Relaxed structures: amorphous Ga35Si30W20Sn15 oxide

A learned potential made each cell by melting and quenching, and DFT then relaxed it at 0 K.

A cell of the glass, with its volume free (Ga12O69Si10Sn5W7), relaxed in r2SCAN+rVV10:
103
Lattice="11.3379 0 0 0 11.3379 0 0 0 11.3379" pbc="T T T"
Ga 0.197 5.113 0.169
Ga 8.89 10.563 0.449
O 10.605 0.226 0.549
O 1.877 4.513 0.459
O 4.808 0.758 0.602
O 10.601 3.487 0.593
Ga 3.309 1.975 0.794
Ga 8.797 3.748 0.97
Si 4.931 7.198 1.038
O 10.061 9.198 0.986
O 1.836 9.673 1.069
O 1.583 1.575 1.159
O 3.735 6.219 1.411
Ga 10.117 7.405 1.435
O 8.372 2.058 1.5
O 3.967 3.583 1.583
Si 2.9 4.865 1.621
O 6.359 6.689 1.573
Sn 5.762 10.568 1.553
O 4.609 8.677 1.677
O 0.252 6.258 1.853
O 7.701 10.863 1.895
Sn 0.14 10.501 2.008
O 8.348 5.059 2.112
Si 6.99 5.686 2.695
Sn 3.098 9.521 2.791
O 5.891 4.494 2.937
O 9.987 0.216 3.025
W 8.452 1.137 3.118
O 6.334 1.77 3.072
O 2.177 5.014 3.086
O 9.384 7.447 3.098
O 4.584 10.784 3.103
O 3.383 1.871 3.157
Si 0.66 5.607 3.335
O 1.737 11.081 3.254
W 5.015 2.922 3.37
O 0.045 9.091 3.404
O 10.971 4.466 3.738
Si 2.156 1.173 3.968
O 2.864 8.079 4.013
O 9.131 2.448 4.096
O 7.102 6.492 4.08
O 0.86 1.976 4.346
O 7.669 0.215 4.531
O 0.513 6.773 4.469
W 10.2 8.176 4.565
Ga 10.796 3.031 4.776
O 6.237 9.094 4.949
O 9.108 9.564 4.9
O 4.857 3.135 5.046
O 2.886 0.668 5.366
O 8.198 4.562 5.37
Si 7.803 6.104 5.5
Ga 1.821 7.896 5.472
O 9.209 6.99 5.628
W 7.339 10.116 5.733
O 0.106 8.623 6.07
O 2.83 9.452 6.431
O 10.246 2.718 6.543
Ga 8.507 3.461 6.743
O 6.856 6.482 6.742
O 6.21 11.283 6.685
W 2.454 11.113 6.895
O 1.952 6.836 6.969
O 7.024 2.531 7.101
O 8.013 9.151 7.13
O 0.726 10.834 7.22
O 0.856 4.336 7.371
O 1.773 1.72 7.632
Si 6.894 1.059 7.702
O 8.453 0.502 7.76
Ga 0.149 2.689 7.986
Ga 7.086 7.775 7.961
O 8.947 4.726 8.074
Sn 11.316 9.026 8.065
W 1.059 5.904 8.246
O 3.457 0.234 8.371
O 10.84 7.072 8.411
O 5.766 8.78 8.68
O 10.073 10.134 9.039
Si 9.35 0.241 9.085
O 6.154 1.012 9.104
Si 2.275 1.53 9.21
O 10.365 1.559 9.249
O 8.145 7.075 9.337
O 1.491 8.807 9.295
O 2.207 5.844 9.511
O 11.042 4.946 9.628
W 9.198 5.627 9.594
O 1.202 2.766 9.694
Ga 4.76 0.495 10.037
O 1.524 0.302 10.073
O 3.558 1.98 10.162
Si 5.329 8.931 10.194
O 4.043 10.005 10.336
O 8.387 0.168 10.369
Ga 2.134 9.928 10.536
O 8.275 4.488 10.641
O 4.961 7.464 10.783
Sn 0.149 1.828 11.129
O 10.042 6.409 11.248
O 6.407 9.689 11.186

A cell of the glass, with its volume free (Ga12O69Si10Sn5W7), relaxed in r2SCAN+rVV10:
103
Lattice="11.393 0 0 0 11.393 0 0 0 11.393" pbc="T T T"
Si 5.762 0.742 0.03
Sn 8.989 1.776 0.157
Ga 1.172 8.978 0.189
Sn 8.442 5.323 0.335
Sn 0.724 0.768 0.428
O 10.931 4.807 0.71
O 6.12 10.683 0.672
O 0.031 7.747 1.019
Ga 9.879 8.778 0.988
O 0.169 10.291 0.981
O 4.761 1.496 1.105
O 10.868 2.143 1.063
O 8.639 3.555 1.257
O 8.932 7.06 1.262
O 6.663 6.041 1.408
Si 5.048 5.771 1.488
O 8.882 0.476 1.694
O 2.166 0.966 1.81
O 4.979 4.171 1.878
Ga 11.257 6.293 2.141
Si 3.709 0.838 2.182
Ga 10.401 3.539 2.184
Si 5.744 10.152 2.181
O 5.96 8.572 2.311
O 8.728 9.318 2.314
Ga 7.504 7.638 2.375
O 1.37 5.426 2.535
O 4.187 6.587 2.512
O 4.23 10.715 2.49
O 6.829 2.204 2.774
Si 8.403 10.878 2.845
O 9.889 5.158 2.993
O 6.813 10.884 3.177
W 5.469 3.074 3.276
O 4.074 1.868 3.457
Ga 2.745 6.061 3.453
O 11.074 2.667 3.679
O 8.03 6.797 4.006
O 10.869 7.235 3.983
O 9.166 11.006 4.262
O 2.308 7.675 4.41
O 6.165 4.019 4.641
O 3.376 4.833 4.65
W 9.612 6.204 4.664
O 8.737 2.241 5.203
W 10.434 2.383 5.348
O 10.342 4.514 5.386
O 4.428 0.064 5.514
O 11.014 0.647 5.654
O 10.332 9.014 5.668
O 3.832 2.637 5.951
Si 2.989 3.991 5.96
W 9.781 10.579 6.019
O 1.449 3.578 6.137
W 2.172 7.643 6.179
O 0.979 6.339 6.353
O 9.329 6.538 6.446
Ga 6.721 3.967 6.454
O 3.991 7.294 6.453
O 1.604 9.292 6.629
O 8.004 10.536 6.609
O 6.21 2.276 6.747
W 4.686 1.174 6.784
Ga 0.17 4.644 6.817
O 6.079 5.608 6.966
O 10.631 2.79 7.219
O 3.492 4.872 7.288
Si 4.603 6.059 7.336
O 8.237 4.176 7.564
O 5.831 0.03 7.769
O 10.356 10.616 7.807
Si 7.413 11.272 7.959
O 3.364 1.166 8.12
O 8.286 1.17 8.293
Ga 9.158 2.718 8.366
O 10.908 5.128 8.443
Sn 8.844 5.927 8.406
O 2.173 7.508 8.403
Ga 1.787 9.336 8.519
O 8.198 7.774 8.569
O 4.674 6.617 8.903
O 3.332 10.104 8.956
O 7.597 10.257 9.208
Si 3.358 0.235 9.486
Ga 10.352 10.42 9.607
Si 7.883 8.789 9.79
O 0.501 9.378 9.81
O 7.285 5.313 10.02
O 9.491 3.283 10.094
Sn 2.997 6.859 10.099
O 4.773 0.548 10.173
O 0.721 3.063 10.157
Ga 6.01 6.574 10.231
W 11.373 4.611 10.284
O 9.733 5.949 10.269
O 2.044 0.491 10.385
O 1.495 5.617 10.386
O 10.378 0.59 10.526
O 9.281 9.171 10.635
O 6.72 8.166 10.707
O 7.079 1.574 11.016
O 4.543 6.007 11.31
O 2.815 8.319 11.352

A cell of the glass, with its volume free (Ga12O66Si10Sn5W6), relaxed in r2SCAN+rVV10:
99
Lattice="11.1776 0 0 0 11.1776 0 0 0 11.1776" pbc="T T T"
O 5.747 3.313 0.069
O 9.397 9.396 0.213
O 2.636 10.016 0.669
O 4.974 11.154 0.844
Sn 6.765 0.714 0.905
O 1.68 1.325 0.906
O 4.741 8.408 0.869
O 1.167 4.762 1.045
O 4.939 5.68 1.094
Sn 9.229 7.628 1.11
Sn 2.3 3.108 1.325
Si 4.117 9.872 1.339
W 1.502 6.484 1.418
O 0.123 7.58 1.437
O 7.613 6.672 1.665
O 7.142 2.443 1.927
Ga 5.564 3.76 1.931
Si 4.616 7.124 1.853
O 7.725 10.727 2.016
O 3.928 3.131 2.346
O 3.032 6.983 2.336
O 10.951 0.059 2.496
O 9.295 8.61 2.839
Ga 9.322 10.445 2.76
O 4.018 9.73 2.926
O 1.048 2.844 2.954
O 9.607 2.079 3.23
O 5.418 7.271 3.224
O 0.927 5.824 3.306
Ga 7.624 5.848 3.267
O 6.506 4.325 3.403
O 8.978 4.569 3.435
W 0.456 1.304 3.641
W 8.1 2.9 3.61
O 1.974 0.451 3.994
O 7.262 1.467 4.386
O 6.812 9.458 4.411
Ga 3.369 10.463 4.404
Si 6.058 8.027 4.543
O 10.104 7.054 4.647
O 9.186 10.428 4.648
O 7.415 7.055 4.662
Ga 8.805 8.484 4.681
O 4.713 0.432 5.017
W 0.311 6.011 4.987
Ga 7.5 10.992 5.232
O 10.992 1.553 5.313
O 2.991 2.578 5.588
O 1.669 6.919 5.627
O 2.624 9.356 5.608
O 8.51 3.346 5.665
O 0.112 4.34 5.702
O 5.006 8.15 5.705
O 5.709 3.145 5.92
W 4.462 1.88 6.078
Ga 3.339 7.64 6.223
Ga 10.246 2.954 6.261
O 8.581 8.554 6.567
O 3.857 5.922 6.68
O 11.055 9.2 6.837
Ga 7.153 3.873 6.851
O 7.244 0.27 6.969
O 10.629 6.544 7.078
Ga 1.589 9.663 7.115
O 6.53 5.55 7.181
O 1.703 0.234 7.505
Si 4.992 5.536 7.702
W 9.894 8.011 7.67
O 4.186 1.184 7.762
O 10.049 2.325 8.025
O 2.612 8.288 7.954
O 7.372 2.796 8.329
Si 2.651 1.144 8.397
O 2.19 2.69 8.354
Sn 8.23 0.953 8.479
O 4.819 4.116 8.525
O 1.87 5.355 8.72
O 9.48 4.742 8.823
O 8.537 7.212 8.832
O 4.578 6.511 9.149
O 9.408 10.701 9.065
Ga 2.655 6.93 9.153
O 10.8 8.541 9.32
Si 10.114 3.347 9.369
Si 1.898 3.909 9.367
Si 8.648 5.862 9.706
O 2.789 0.555 9.882
O 0.428 3.49 9.956
O 7.203 5.115 10.074
Si 10.305 9.865 10.135
O 7.084 1.136 10.201
Ga 7.329 3.169 10.187
Sn 4.935 4.907 10.369
O 9.127 2.737 10.486
O 3.004 3.864 10.641
O 0.416 10.728 10.599
O 9.575 6.172 10.99
O 2.235 6.947 10.988
Si 1.858 0.054 11.11

A cell of the glass, with its volume free (Ga12O69Si10Sn5W7), relaxed in r2SCAN+rVV10:
103
Lattice="11.4669 0 0 0 11.4669 0 0 0 11.4669" pbc="T T T"
O 3.175 5.933 0.098
Ga 1.561 6.827 0.195
O 2.589 0.91 0.324
O 9.012 4.469 0.539
O 2.088 8.625 0.475
O 3.942 3.107 0.711
O 0.116 5.949 0.924
O 6.627 3.453 1.132
O 8.606 1.881 1.277
Ga 9.929 9.346 1.317
Si 8.252 3.438 1.543
O 11.039 3.364 1.562
O 9.013 10.776 1.7
O 8.963 7.784 1.92
O 4.453 11.251 1.905
W 2.639 0.296 2.028
O 6.574 8.74 2.02
O 0.893 11.087 2.019
Ga 10.555 6.81 2.156
O 11.343 8.485 2.234
Si 8.616 0.687 2.383
Sn 5.961 10.417 2.848
O 7.109 0.514 2.995
O 2.57 1.678 3.028
Si 7.699 8.042 2.957
O 8.27 3.768 3.102
Ga 0.014 4.111 3.125
Ga 0.982 9.591 3.115
O 1.772 4.873 3.243
O 2.7 10.127 3.425
O 10.342 5.647 3.532
O 9.636 1.066 3.562
O 7.422 6.65 3.679
Ga 8.545 5.271 4.036
O 8.126 9.247 4.03
O 5.338 9.506 4.44
O 10.977 3.217 4.573
O 1.269 7.323 4.653
Si 10.258 1.832 4.845
W 2.132 5.757 4.787
O 0.221 9.58 4.801
Ga 3.736 10.096 4.951
O 11.457 0.801 5.326
O 3.958 0.455 5.353
O 3.833 6.177 5.419
Si 8.218 9.749 5.582
O 8.248 4.962 5.838
Si 11.17 10.776 5.794
O 9.597 10.55 5.925
O 9.098 2.05 5.962
O 1.325 4.834 5.969
O 7.133 10.86 6.006
O 6.007 2.013 6.213
O 2.981 9.013 6.2
Ga 1.071 8.49 6.269
Ga 7.662 1.095 6.447
O 8.378 8.367 6.432
W 4.323 1.588 6.697
O 3.774 3.37 7.035
Sn 3.871 7.379 7.073
O 0.629 10.273 7.052
O 2.32 1.161 7.2
O 10.908 7.545 7.218
O 1.893 7.114 7.33
O 10.671 4.699 7.407
W 8.912 4.918 7.502
Si 9.375 7.991 7.64
O 5.546 8.29 7.57
O 10.917 0.88 8.083
O 4.81 0.718 8.153
O 8.701 6.6 8.248
O 7.839 1.012 8.338
W 1.226 0.39 8.403
Si 3.334 4.179 8.4
O 4.15 5.659 8.41
Sn 0.526 5.993 8.401
O 8.147 3.714 8.47
O 1.79 4.487 8.564
O 9.434 9.212 8.662
O 2.594 10.665 8.979
Ga 6.352 0.396 9.221
Ga 9.513 1.292 9.229
Si 5.476 8.729 9.156
O 3.815 8.285 9.408
O 6.021 10.151 9.58
O 1.408 1.588 9.676
O 3.793 3.25 9.682
O 0.267 10.315 9.658
O 1.143 7.307 9.845
O 10.75 5.345 9.927
Si 10.136 9.945 9.938
O 6.104 7.584 10.139
Sn 1.949 9.168 10.074
O 10.19 2.661 10.311
Sn 4.561 6.401 10.338
O 9.337 11.287 10.287
O 6.003 1.672 10.518
O 5.782 4.801 10.477
Ga 2.453 2.557 10.926
O 1.156 3.809 11.122
O 10.206 8.852 11.102
W 5.44 3.217 11.266
W 10.821 4.061 11.263

A cell of the glass, with its volume free (Ga12O69Si10Sn5W7), relaxed in r2SCAN+rVV10:
103
Lattice="11.5704 0 0 0 11.5704 0 0 0 11.5704" pbc="T T T"
O 3.245 0.948 0.051
O 6.707 1.275 0.5
O 8.977 3.28 0.535
O 5.354 10.657 0.475
O 10.426 0.883 0.561
O 2.706 5.394 0.682
Ga 7.152 10.985 0.801
O 1.245 2.667 0.912
O 6.111 4.343 0.85
O 0.147 5.229 1.183
O 3.911 3.162 1.251
Si 7.317 7.406 1.332
O 2.842 10.035 1.31
O 1.614 7.715 1.363
Sn 4.592 8.964 1.413
O 8.901 7.508 1.608
O 11.042 10.08 1.735
W 2.906 1.847 1.931
Si 2.444 6.47 1.891
O 6.497 8.679 2.01
O 8.439 10.668 2.096
W 10.024 11.567 2.069
O 1.653 0.406 2.244
Si 9.044 2.993 2.157
Ga 0.464 8.697 2.335
Si 6.556 4.655 2.408
O 6.792 6.243 2.401
O 8.805 1.467 2.531
O 3.924 6.956 2.456
O 4.114 0.772 2.683
O 10.531 3.343 2.757
O 7.777 3.735 2.818
Ga 11.254 5.278 3.094
O 1.728 5.719 3.17
Si 9.421 7.257 3.164
O 11.049 7.477 3.21
O 4.133 9.632 3.316
W 2.715 10.755 3.278
O 2.304 2.81 3.38
O 9.491 5.672 3.485
O 10.923 0.53 3.597
O 5.477 4.492 3.668
O 1.411 9.623 3.69
Ga 4.693 6.291 4.013
O 8.585 8.258 4.089
O 6.257 10.517 4.336
Ga 2.142 4.364 4.425
Ga 6.874 8.666 4.44
Sn 11.187 2.352 4.458
O 0.338 4.24 4.701
O 2.859 0.109 4.886
O 5.655 7.434 4.916
O 5.728 1.788 4.995
O 3.642 5.153 5.178
O 8.295 0.102 5.363
W 6.433 0.205 5.568
O 9.567 2.459 5.568
Sn 4.906 3.566 5.585
O 0.823 1.546 5.804
O 3.179 2.65 5.879
Si 2.377 1.236 6.001
Si 8.922 1.258 6.372
O 7.241 8.939 6.38
O 8.995 6.888 6.738
O 5.531 11.113 6.947
O 7.441 1.583 7.069
O 2.725 0.514 7.426
O 5.494 3.967 7.413
O 2.551 9.104 7.438
O 9.803 0.587 7.505
W 7.749 7.704 7.557
O 0.407 10.799 7.764
O 6.633 6.249 7.874
W 2.175 10.509 8.325
Si 10.846 0.024 8.623
Si 6.115 4.897 8.606
O 7.65 10.677 8.581
Ga 7.429 0.936 8.814
Ga 5.552 10.348 8.774
O 5.931 8.558 8.879
O 8.694 8.356 9.02
O 5.77 0.506 9.489
O 11.36 1.254 9.492
O 7.279 4.244 9.49
O 3.75 10.509 9.491
O 10.064 10.533 9.556
O 5.009 5.585 9.723
Si 8.604 9.872 9.651
O 8.47 1.867 9.974
O 1.38 10.338 10.052
O 2.371 4.021 10.309
Ga 5.513 7.452 10.28
O 5.216 2.806 10.482
O 11.148 3.701 10.539
Ga 10.211 2.061 10.671
Sn 7.198 3.068 11.122
O 7.982 9.959 11.101
Ga 5.064 0.958 11.158
Sn 4.176 4.362 11.188
Ga 2.7 10.775 11.207
O 6.926 7.088 11.392
O 4.159 7.949 11.366
W 0.979 4.138 11.551

A cell of the glass, with its volume free (Ga10O66Si10Sn5W7), relaxed in r2SCAN+rVV10:
98
Lattice="11.2299 0 0 0 11.2299 0 0 0 11.2299" pbc="T T T"
O 5.203 7.458 0.1
O 2.491 2.447 0.185
O 5.562 4.586 0.163
O 10.619 4.463 0.466
Si 9.347 5.333 0.993
W 0.257 10.206 1.382
O 1.558 0.178 1.537
O 8.383 4.233 1.712
O 0.72 8.495 1.679
O 7.272 8.95 1.731
Ga 2.645 1.859 1.859
O 1.546 5.603 1.854
O 6.711 6.334 1.857
Sn 6.474 4.383 1.983
W 5.827 7.925 2.028
O 4.406 9.12 1.964
O 6.134 2.494 2.075
O 9.858 6.44 2.079
O 3.698 3.64 2.157
O 9.901 10.552 2.208
O 4.109 6.536 2.347
O 4.12 0.697 2.406
Ga 0.312 6.831 2.475
W 3.049 5.181 2.746
Ga 8.124 10.253 2.756
O 6.702 0.098 2.872
Si 5.628 1.245 2.893
Ga 3.591 10.238 3.115
O 1.809 2.377 3.401
O 1.81 10.023 3.579
O 5.499 4.795 3.82
O 5.916 7.77 3.846
O 0.554 6.911 4.335
O 5.261 1.71 4.462
O 2.562 5.244 4.461
O 8.256 9.628 4.474
O 4.52 9.99 4.715
O 0.41 0.74 4.937
Si 1.701 1.772 4.868
Ga 5.549 6.34 4.98
Ga 5.646 3.412 5.091
O 10.78 9.322 5.143
O 9.537 5.454 5.166
O 2.819 0.627 5.28
W 1.063 10.218 5.273
O 7.422 3.403 5.384
Sn 10.282 7.339 5.569
O 2.193 8.687 5.726
Ga 2.052 6.641 5.757
O 4.006 6.924 5.82
Sn 4.706 0.35 5.963
O 1.789 2.893 6.019
O 6.665 11.121 6.018
O 6.83 5.76 6.138
Ga 4.127 8.73 6.071
O 4.331 3.897 6.19
W 7.545 9.52 6.167
W 8.36 4.729 6.32
O 8.628 7.914 6.356
O 6.054 8.583 6.482
Si 2.879 3.79 6.82
O 0.446 7.163 6.99
O 9.238 3.25 7.073
O 2.169 5.244 7.126
O 1.195 10.676 7.08
O 3.766 10.033 7.405
O 4.926 1.476 7.534
O 8.362 10.1 7.731
O 8.803 5.641 7.864
Si 2.299 10.185 8.19
Si 8.968 2.406 8.442
O 2.978 3.314 8.391
O 9.921 1.112 8.464
O 7.357 2.1 8.511
Si 0.458 7.647 8.619
O 1.644 8.8 8.737
Si 5.986 1.285 8.786
O 10.165 8.072 8.957
O 6.284 10.936 9.03
Ga 1.824 4.956 9.079
O 6.425 6.095 9.098
O 2.444 0.096 9.314
Sn 8.49 6.989 9.285
Si 7.666 10.103 9.259
O 0.882 6.421 9.533
O 0.779 3.56 9.621
O 7.355 8.553 9.566
Sn 3.158 1.872 9.733
O 9.333 3.376 9.693
O 3.548 5.647 9.676
O 5.105 1.853 10.023
Ga 10.097 0.45 10.155
W 5.172 5.968 10.334
O 8.524 10.812 10.406
Si 10.73 3.294 10.578
O 11.149 10.239 10.877
O 8.607 6.1 10.998
O 10.748 1.786 11.207
